Relaxed structures from a DFT study of these cases:
- the step along [3-31] on the (110) surface of WSi2; C11b structure, unreconstructed, one layer high, from the vicinal (2 1 -3) surface with terraces 3.4 Å wide
- the (2 1 -3) surface of WSi2; C11b structure, unreconstructed, vicinal to (110)

They can include metastable forms, forms that only their symmetry keeps from distorting, and reference structures, such as a clean host or a free molecule. Many lattices were held, and may come from another functional.

A slab (24 Si and 12 W atoms), relaxed in PBEsol:
36
Lattice="7.8418 0 0 -1.949 4.0767 0 0 0 25.8" pbc="T T F"
Si 2.525 1.844 6
W -0.023 1.841 6.139
Si 5.263 1.821 6.123
Si -1.294 3.758 7.149
Si 1.337 3.763 7.084
W 3.937 3.73 7.292
Si 4.577 1.542 8.519
Si -0.644 1.574 8.511
W 1.99 1.565 8.518
Si 3.279 3.44 9.749
Si 0.666 3.461 9.713
W 5.889 3.447 9.769
Si 1.315 1.247 11.009
W 3.927 1.249 11.034
Si 6.538 1.253 11.028
W 0.008 3.136 12.265
Si 2.619 3.138 12.275
Si 5.239 3.133 12.267
Si 0.654 0.943 13.533
Si 3.274 0.939 13.525
W 5.885 0.941 13.535
Si -0.645 2.824 14.772
W 1.966 2.827 14.766
Si 4.577 2.83 14.791
W 0.004 0.629 16.031
Si 2.613 0.637 16.051
Si 5.227 0.615 16.087
Si 1.316 2.534 17.281
W 3.903 2.512 17.282
Si 6.537 2.503 17.289
W 1.955 0.347 18.508
Si 4.556 0.314 18.716
Si 7.186 0.319 18.651
W 5.915 2.236 19.661
Si 0.629 2.256 19.677
Si 3.368 2.233 19.8

A slab (18 Si and 9 W atoms), relaxed in PBEsol:
27
Lattice="7.8418 0 0 -1.949 4.0767 0 0 0 22" pbc="T T F"
Si 6.446 0.595 5.982
Si 1.341 0.568 6.107
W 3.898 0.584 6.124
Si 2.626 2.499 7.139
Si 5.257 2.511 7.066
W 0.017 2.475 7.275
Si 0.657 0.29 8.506
Si 3.274 0.318 8.497
W 5.909 0.31 8.498
Si -0.643 2.189 9.734
Si 4.583 2.202 9.702
W 1.967 2.191 9.756
W 0 0 11
Si 2.612 0.004 11.011
Si 3.281 4.073 10.989
W 3.926 1.886 12.244
Si 1.31 1.875 12.298
Si 6.536 1.888 12.266
W -0.016 3.767 13.502
Si 2.619 3.759 13.503
Si 5.236 3.787 13.494
W 5.875 1.602 14.725
Si 0.636 1.565 14.934
Si 3.267 1.578 14.861
W 1.995 3.493 15.876
Si 4.552 3.508 15.893
Si -0.553 3.481 16.018
